Relaxed structures from a DFT study of SiCl(CH3)2 adsorbed on W(110)

They can include metastable forms and reference structures, such as a clean host or a free molecule. Learned potentials proposed many of the starting structures, and made any amorphous part.

A slab (C2ClH6SiW64), relaxed in rev-vdW-DF2 with the first 32 atoms held:
74
Lattice="10.9878 0 0 -3.6626 10.3594 0 0 0 25" pbc="T T F"
W 0 0 6
W 2.747 0 6
W 5.494 0 6
W 8.241 0 6
W -0.916 2.59 6
W 1.831 2.59 6
W 4.578 2.59 6
W 7.325 2.59 6
W -1.831 5.18 6
W 0.916 5.18 6
W 3.663 5.18 6
W 6.41 5.18 6
W -2.747 7.769 6
W 0 7.769 6
W 2.747 7.769 6
W 5.494 7.769 6
W 0.916 1.295 8.243
W 3.663 1.295 8.243
W 6.41 1.295 8.243
W 9.156 1.295 8.243
W 0 3.885 8.243
W 2.747 3.885 8.243
W 5.494 3.885 8.243
W 8.241 3.885 8.243
W -0.916 6.475 8.243
W 1.831 6.475 8.243
W 4.578 6.475 8.243
W 7.325 6.475 8.243
W -1.831 9.064 8.243
W 0.916 9.064 8.243
W 3.663 9.064 8.243
W 6.41 9.064 8.243
W -0.001 -0.001 10.494
W 5.493 0.002 10.48
W 8.24 0.005 10.488
W 1.832 2.59 10.489
W 4.568 2.598 10.494
W 7.323 2.591 10.482
W 10.067 2.588 10.488
W -1.831 5.179 10.48
W 0.916 5.164 10.481
W 3.655 5.187 10.503
W 6.402 5.183 10.493
W -2.743 7.769 10.488
W 0.005 7.765 10.486
W 2.756 7.777 10.482
W 5.495 7.768 10.493
W -0.913 10.357 10.49
W 0.907 1.278 12.649
W 3.661 1.269 12.64
W -0.016 3.883 12.636
W 5.514 3.875 12.63
W 7.352 6.483 12.639
W 3.656 9.085 12.642
W 6.405 1.293 12.655
W 9.149 1.297 12.659
W 8.242 3.888 12.655
W -0.902 6.474 12.657
W 1.831 6.484 12.671
W 4.603 6.493 12.732
W -1.83 9.058 12.662
W 0.92 9.06 12.659
W 6.417 9.073 12.654
W 2.736 3.862 12.755
H 5.5 6.553 14.755
Si 2.886 5.954 14.913
Cl 2.952 3.72 15.308
C 4.649 6.42 15.481
H 4.582 7.382 16.012
H 5.008 5.632 16.162
H 0.769 6.029 16.23
C 1.773 6.455 16.355
H 1.685 7.552 16.37
H 2.203 6.112 17.31

A slab (C2ClH6SiW64), relaxed in rev-vdW-DF2 with the first 32 atoms held:
74
Lattice="10.9878 0 0 -3.6626 10.3594 0 0 0 25" pbc="T T F"
W 0 0 6
W 2.747 0 6
W 5.494 0 6
W 8.241 0 6
W -0.916 2.59 6
W 1.831 2.59 6
W 4.578 2.59 6
W 7.325 2.59 6
W -1.831 5.18 6
W 0.916 5.18 6
W 3.663 5.18 6
W 6.41 5.18 6
W -2.747 7.769 6
W 0 7.769 6
W 2.747 7.769 6
W 5.494 7.769 6
W 0.916 1.295 8.243
W 3.663 1.295 8.243
W 6.41 1.295 8.243
W 9.156 1.295 8.243
W 0 3.885 8.243
W 2.747 3.885 8.243
W 5.494 3.885 8.243
W 8.241 3.885 8.243
W -0.916 6.475 8.243
W 1.831 6.475 8.243
W 4.578 6.475 8.243
W 7.325 6.475 8.243
W -1.831 9.064 8.243
W 0.916 9.064 8.243
W 3.663 9.064 8.243
W 6.41 9.064 8.243
W 2.748 0 10.497
W 5.488 0.011 10.495
W 1.832 2.592 10.498
W 4.569 2.608 10.484
W 7.321 2.591 10.492
W 10.06 2.571 10.457
W 0.917 5.192 10.487
W 3.652 5.185 10.494
W 6.408 5.178 10.486
W 9.153 5.169 10.489
W 0.001 7.773 10.501
W 2.745 7.775 10.483
W 5.498 7.769 10.487
W 8.239 7.759 10.481
W -3.655 10.35 10.49
W 4.573 10.351 10.484
W 6.423 1.31 12.646
W 9.158 1.308 12.646
W 4.608 6.485 12.625
W 3.677 9.088 12.643
W 0.873 1.315 12.657
W 3.635 1.323 12.69
W -0.007 3.839 12.673
W 2.726 3.847 12.681
W 5.476 3.888 12.654
W 8.23 3.905 12.656
W -0.921 6.466 12.691
W 1.836 6.521 12.729
W 7.345 6.48 12.655
W -1.852 9.055 12.695
W 0.982 9.051 12.664
W 6.424 9.076 12.657
Cl -0.319 9.936 14.592
Si 0.481 5.306 14.663
H 2.805 6.772 14.697
C 2.073 6.198 15.332
H 2.694 5.435 15.827
H -1.362 4.448 16.117
H 1.712 6.938 16.064
C -0.439 5.013 16.296
H -0.693 5.981 16.757
H 0.202 4.452 16.994

A slab (C2ClH6SiW64), relaxed in rev-vdW-DF2 with the first 32 atoms held:
74
Lattice="10.9878 0 0 -3.6626 10.3594 0 0 0 25" pbc="T T F"
W 0 0 6
W 2.747 0 6
W 5.494 0 6
W 8.241 0 6
W -0.916 2.59 6
W 1.831 2.59 6
W 4.578 2.59 6
W 7.325 2.59 6
W -1.831 5.18 6
W 0.916 5.18 6
W 3.663 5.18 6
W 6.41 5.18 6
W -2.747 7.769 6
W 0 7.769 6
W 2.747 7.769 6
W 5.494 7.769 6
W 0.916 1.295 8.243
W 3.663 1.295 8.243
W 6.41 1.295 8.243
W 9.156 1.295 8.243
W 0 3.885 8.243
W 2.747 3.885 8.243
W 5.494 3.885 8.243
W 8.241 3.885 8.243
W -0.916 6.475 8.243
W 1.831 6.475 8.243
W 4.578 6.475 8.243
W 7.325 6.475 8.243
W -1.831 9.064 8.243
W 0.916 9.064 8.243
W 3.663 9.064 8.243
W 6.41 9.064 8.243
W 2.747 0.002 10.479
W 10.985 0 10.502
W -0.916 2.602 10.473
W 1.831 2.597 10.487
W 4.575 2.582 10.49
W 7.334 2.585 10.491
W 0.907 5.187 10.495
W 3.658 5.181 10.489
W 6.4 5.166 10.456
W 9.154 5.183 10.496
W -2.751 7.78 10.493
W -0.009 7.772 10.493
W 2.736 7.764 10.473
W 5.487 7.769 10.499
W 1.841 10.356 10.49
W 4.59 10.352 10.506
W 0.924 1.329 12.637
W 3.669 1.312 12.645
W 5.498 3.902 12.649
W 4.566 6.469 12.641
W 0.959 9.078 12.628
W 6.362 1.338 12.655
W 9.163 1.31 12.692
W -0.015 3.884 12.654
W 2.739 3.898 12.66
W 8.242 3.858 12.659
W 7.306 6.422 12.664
W -0.94 6.453 12.689
W 1.813 6.486 12.654
W 6.476 9.022 12.743
W -1.814 9.127 12.717
W 3.655 9.059 12.688
Cl 5.092 9.995 14.611
Si 7.977 7.791 14.66
H -0.865 9.482 14.7
C -1.531 8.841 15.342
H -0.838 8.145 15.839
H 6.239 6.699 16.094
H -1.97 9.542 16.071
C 7.125 7.317 16.287
H 6.823 8.227 16.83
H 7.825 6.751 16.922

A slab (C2ClH6SiW64), relaxed in rev-vdW-DF2 with the first 32 atoms held:
74
Lattice="10.9878 0 0 -3.6626 10.3594 0 0 0 25" pbc="T T F"
W 0 0 6
W 2.747 0 6
W 5.494 0 6
W 8.241 0 6
W -0.916 2.59 6
W 1.831 2.59 6
W 4.578 2.59 6
W 7.325 2.59 6
W -1.831 5.18 6
W 0.916 5.18 6
W 3.663 5.18 6
W 6.41 5.18 6
W -2.747 7.769 6
W 0 7.769 6
W 2.747 7.769 6
W 5.494 7.769 6
W 0.916 1.295 8.243
W 3.663 1.295 8.243
W 6.41 1.295 8.243
W 9.156 1.295 8.243
W 0 3.885 8.243
W 2.747 3.885 8.243
W 5.494 3.885 8.243
W 8.241 3.885 8.243
W -0.916 6.475 8.243
W 1.831 6.475 8.243
W 4.578 6.475 8.243
W 7.325 6.475 8.243
W -1.831 9.064 8.243
W 0.916 9.064 8.243
W 3.663 9.064 8.243
W 6.41 9.064 8.243
W 0.001 0.001 10.494
W 5.495 0 10.48
W 8.241 0.005 10.488
W 1.833 2.59 10.493
W 4.572 2.596 10.492
W 7.324 2.591 10.482
W 10.067 2.588 10.488
W 0.912 5.169 10.482
W 3.653 5.184 10.503
W 6.398 5.187 10.494
W 9.154 5.18 10.48
W -2.744 7.768 10.49
W 0.006 7.766 10.486
W 2.762 7.775 10.481
W 5.494 7.769 10.489
W -0.914 10.355 10.488
W 3.664 1.266 12.639
W -0.021 3.884 12.642
W 5.51 3.869 12.629
W 7.349 6.484 12.64
W 3.659 9.08 12.636
W 6.422 9.078 12.649
W 0.91 1.285 12.654
W 6.407 1.292 12.654
W 9.152 1.301 12.659
W 2.738 3.855 12.732
W 8.241 3.89 12.655
W -0.91 6.472 12.659
W 1.822 6.471 12.671
W -1.825 9.065 12.662
W 0.921 9.052 12.657
W 4.596 6.493 12.755
H 2.986 2.989 14.751
Si 2.672 5.652 14.914
Cl 4.799 6.339 15.308
C 2.826 3.833 15.48
H 1.897 3.571 16.009
H 3.69 3.758 16.159
H 1.886 7.618 16.234
H 0.761 6.241 16.367
C 1.824 6.528 16.357
H 2.289 6.237 17.311

A slab (C2ClH6SiW64), relaxed in rev-vdW-DF2 with the first 32 atoms held:
74
Lattice="10.9878 0 0 -3.6626 10.3594 0 0 0 25" pbc="T T F"
W 0 0 6
W 2.747 0 6
W 5.494 0 6
W 8.241 0 6
W -0.916 2.59 6
W 1.831 2.59 6
W 4.578 2.59 6
W 7.325 2.59 6
W -1.831 5.18 6
W 0.916 5.18 6
W 3.663 5.18 6
W 6.41 5.18 6
W -2.747 7.769 6
W 0 7.769 6
W 2.747 7.769 6
W 5.494 7.769 6
W 0.916 1.295 8.243
W 3.663 1.295 8.243
W 6.41 1.295 8.243
W 9.156 1.295 8.243
W 0 3.885 8.243
W 2.747 3.885 8.243
W 5.494 3.885 8.243
W 8.241 3.885 8.243
W -0.916 6.475 8.243
W 1.831 6.475 8.243
W 4.578 6.475 8.243
W 7.325 6.475 8.243
W -1.831 9.064 8.243
W 0.916 9.064 8.243
W 3.663 9.064 8.243
W 6.41 9.064 8.243
W 2.744 0.002 10.49
W 5.494 0.001 10.494
W 1.826 2.594 10.486
W 4.574 2.59 10.488
W 7.324 2.591 10.493
W 10.063 2.583 10.482
W -1.824 5.172 10.503
W 0.916 5.196 10.481
W 3.663 5.181 10.48
W 6.417 5.176 10.493
W -2.736 7.761 10.494
W -0.001 7.769 10.489
W 2.752 7.772 10.488
W 5.496 7.769 10.482
W -3.661 10.357 10.48
W 4.579 10.354 10.488
W 9.163 1.275 12.642
W 5.466 3.876 12.638
W 1.847 6.477 12.636
W 7.305 6.485 12.63
W -1.83 9.09 12.64
W 0.924 9.081 12.649
W 0.911 1.299 12.659
W 3.661 1.301 12.662
W 6.402 1.286 12.654
W 0 3.875 12.671
W 2.734 3.885 12.657
W 8.216 3.866 12.733
W 4.577 6.471 12.654
W 3.67 9.063 12.659
W 6.415 9.066 12.655
W -0.904 6.497 12.756
H 7.312 3.821 14.75
Si -1.055 4.4 14.913
Cl -1.119 6.635 15.308
C 8.166 3.94 15.476
H 8.225 2.973 15.999
H 1.054 4.317 16.241
H 7.814 4.726 16.162
H 0.135 2.795 16.37
C 0.048 3.892 16.36
H -0.385 4.232 17.313
